Relaxed structures: I41/a SrWO4(001) on P-43m Cu3TaS4(100)

2 cells of SrWO4(001) on 2 of Cu3TaS4(100), with [1-10] along [011]; the film is strained by +0.8% and +0.8% in the plane and −1.2% along its normal. The learned potential PET-MAD placed the film on the substrate, for up to three pairs of terminations. DFT then relaxed up to 6 Å on each side of the interface, with the rest of the substrate held and the rest of the film rigid, and the same atoms of each slab alone.

The interface (24 Cu, 56 O, 32 S, 14 Sr, 8 Ta and 14 W atoms), relaxed in r2SCAN+rVV10:
148
Lattice="5.4481 5.4481 0 -5.4481 5.4481 0 0 0 56" pbc="T T F"
Cu 2.723 2.725 7.119
S 1.382 1.383 8.282
S -1.34 4.108 8.277
S 1.344 6.791 8.273
S -1.38 9.514 8.28
Ta -2.722 2.724 9.461
Cu 0.003 2.796 9.612
Cu 2.644 5.447 9.612
Cu -2.652 5.451 9.61
Cu 0 8.092 9.612
Ta 2.726 2.725 9.652
S 4.034 6.858 10.855
S 1.412 9.481 10.857
S 1.392 4.053 10.971
S -1.396 6.84 10.972
Cu 2.723 2.724 12.342
Cu 2.724 8.171 12.264
S 1.391 1.391 13.69
S -1.391 4.057 13.69
S 4.057 4.057 13.69
S 1.391 6.839 13.69
Ta -2.724 2.724 15.023
Cu 0 2.724 15.023
Ta 2.724 2.724 15.023
Cu -2.724 5.448 15.023
Cu 2.724 5.448 15.023
Cu 0 8.172 15.023
S -1.391 1.391 16.356
S -4.057 4.057 16.356
S 1.391 4.057 16.356
S -1.391 6.839 16.356
Cu -2.724 2.724 17.747
Cu 2.724 2.724 17.747
S 1.391 1.391 19.138
S -1.391 4.057 19.138
S 4.057 4.057 19.138
S 1.391 6.839 19.138
Ta -2.724 2.724 20.471
Cu 0 2.724 20.471
Ta 2.724 2.724 20.471
Cu -2.724 5.448 20.471
Cu 2.724 5.448 20.471
Cu 0 8.172 20.471
S -1.391 1.391 21.804
S -4.057 4.057 21.804
S 1.391 4.057 21.804
S -1.391 6.839 21.804
Cu -2.724 2.725 23.154
Cu 2.723 2.724 23.238
S -1.396 4.08 24.512
S 1.393 6.821 24.512
S 4.007 4.049 24.637
S -4.012 6.851 24.638
Ta -2.726 2.727 25.826
Cu 0.005 2.791 25.835
Cu -0.01 8.109 25.833
Cu 2.645 5.447 25.914
Cu -2.649 5.454 25.914
Ta 2.722 2.727 26.047
S 1.345 9.494 27.149
S -1.353 1.408 27.153
S 1.294 4.088 27.235
S -1.298 6.813 27.236
Cu 2.716 8.173 28.424
O -1.844 4.139 29.525
O 3.552 4.415 29.483
O -3.57 6.487 29.481
O 1.824 6.762 29.525
Sr 0.129 2.705 30.299
Sr -0.151 8.194 30.299
W -2.717 5.357 30.513
W 2.695 5.543 30.514
O -4.038 4.522 31.413
O 1.426 4.594 31.376
O -1.449 6.306 31.379
O 4.014 6.378 31.417
O 1.463 1.901 32.308
O -1.482 3.572 32.287
O 1.46 7.327 32.287
O -1.486 8.997 32.308
W 2.713 2.725 33.293
Sr -0.012 5.449 33.304
Sr 5.437 5.449 33.312
W 2.713 8.173 33.256
O -3.533 3.97 34.26
O 1.914 3.984 34.276
O -1.937 6.915 34.278
O 3.51 6.929 34.262
O 0.815 1.489 35.229
O -0.838 3.962 35.23
O 0.815 6.937 35.229
O -0.839 9.41 35.23
W -0.012 2.724 36.223
Sr -2.735 5.448 36.223
Sr 2.713 5.448 36.223
W -0.012 8.172 36.223
O -1.246 1.894 37.218
O 1.228 3.549 37.214
O -1.246 7.342 37.218
O 1.228 8.997 37.214
O -1.245 4.617 38.153
O 4.203 4.617 38.153
O -4.22 6.272 38.155
O 1.228 6.272 38.155
Sr 2.714 2.724 39.148
W -0.011 5.448 39.148
W 5.437 5.448 39.148
Sr 2.714 8.172 39.148
O -0.838 1.238 40.141
O 0.816 4.213 40.143
O -0.838 6.686 40.141
O 0.816 9.661 40.143
O -1.909 4.213 41.077
O 3.539 4.213 41.077
O -3.563 6.686 41.077
O 1.885 6.686 41.077
Sr -0.011 2.724 42.071
W -2.736 5.448 42.071
W 2.712 5.448 42.071
Sr -0.011 8.172 42.071
O -3.97 4.618 43.065
O 1.478 4.618 43.065
O -1.496 6.273 43.062
O 3.952 6.273 43.062
O 1.449 1.928 44.032
O -1.469 3.515 44.032
O 1.449 7.376 44.032
O -1.469 8.963 44.032
W 2.713 2.723 45.013
Sr -0.01 5.447 45.02
Sr 5.438 5.447 45.02
W 2.713 8.171 45.013
O -3.549 3.986 45.982
O 1.899 3.986 45.982
O -1.922 6.907 45.981
O 3.526 6.907 45.981
O 0.86 1.42 46.972
O -0.885 4.022 46.964
O 0.86 6.868 46.972
O -0.885 9.47 46.964
W -0.015 2.722 47.879
Sr -2.736 5.445 47.917
Sr 2.712 5.445 47.917
W -0.015 8.17 47.879
O -1.199 1.869 48.872
O 1.161 3.581 48.875
O -1.199 7.317 48.872
O 1.161 9.029 48.875

The strained slab of I41/a SrWO4(001) alone (56 O, 14 Sr and 14 W atoms), relaxed in r2SCAN+rVV10:
84
Lattice="5.4481 5.4481 0 -5.4481 5.4481 0 0 0 33.6" pbc="T T F"
O -1.89 4.281 7.084
O 3.558 4.281 7.084
O -3.584 6.62 7.084
O 1.864 6.62 7.084
Sr -0.013 2.725 8.037
Sr -0.013 8.174 8.037
W -2.737 5.45 8.095
W 2.711 5.45 8.095
O -4.036 4.569 9.006
O 1.412 4.569 9.006
O -1.439 6.33 9.007
O 4.009 6.33 9.007
O 1.451 1.903 9.958
O -1.476 3.547 9.957
O 1.451 7.351 9.958
O -1.476 8.995 9.957
W 2.712 2.725 10.931
Sr -0.012 5.449 10.942
Sr 5.436 5.449 10.942
W 2.712 8.173 10.931
O -3.53 3.984 11.919
O 1.918 3.984 11.919
O -1.942 6.916 11.92
O 3.507 6.915 11.92
O 0.816 1.489 12.882
O -0.838 3.962 12.882
O 0.816 6.937 12.882
O -0.838 9.41 12.882
W -0.011 2.725 13.876
Sr -2.735 5.448 13.876
Sr 2.713 5.448 13.876
W -0.012 8.173 13.876
O -1.245 1.894 14.87
O 1.228 3.549 14.867
O -1.245 7.342 14.87
O 1.228 8.998 14.867
O -1.244 4.618 15.806
O 4.204 4.618 15.806
O -4.22 6.272 15.808
O 1.228 6.272 15.808
Sr 2.714 2.724 16.8
W -0.011 5.448 16.8
W 5.438 5.448 16.8
Sr 2.714 8.172 16.8
O -0.837 1.238 17.793
O 0.816 4.213 17.795
O -0.837 6.686 17.793
O 0.816 9.661 17.795
O -1.908 4.213 18.729
O 3.54 4.213 18.729
O -3.562 6.686 18.729
O 1.886 6.686 18.729
Sr -0.011 2.724 19.723
W -2.736 5.449 19.723
W 2.712 5.449 19.723
Sr -0.011 8.172 19.723
O -3.969 4.618 20.718
O 1.479 4.618 20.718
O -1.496 6.274 20.714
O 3.952 6.274 20.714
O 1.449 1.928 21.685
O -1.469 3.515 21.685
O 1.449 7.377 21.685
O -1.469 8.963 21.685
W 2.714 2.723 22.665
Sr -0.01 5.447 22.672
Sr 5.438 5.447 22.672
W 2.714 8.171 22.665
O -3.549 3.986 23.634
O 1.899 3.986 23.634
O -1.921 6.907 23.634
O 3.527 6.907 23.634
O 0.861 1.42 24.624
O -0.885 4.022 24.617
O 0.861 6.868 24.624
O -0.885 9.47 24.617
W -0.014 2.722 25.532
W -0.014 8.17 25.532
Sr -2.736 5.446 25.569
Sr 2.712 5.446 25.569
O -1.198 1.869 26.525
O 1.161 3.581 26.527
O -1.198 7.317 26.525
O 1.161 9.029 26.527
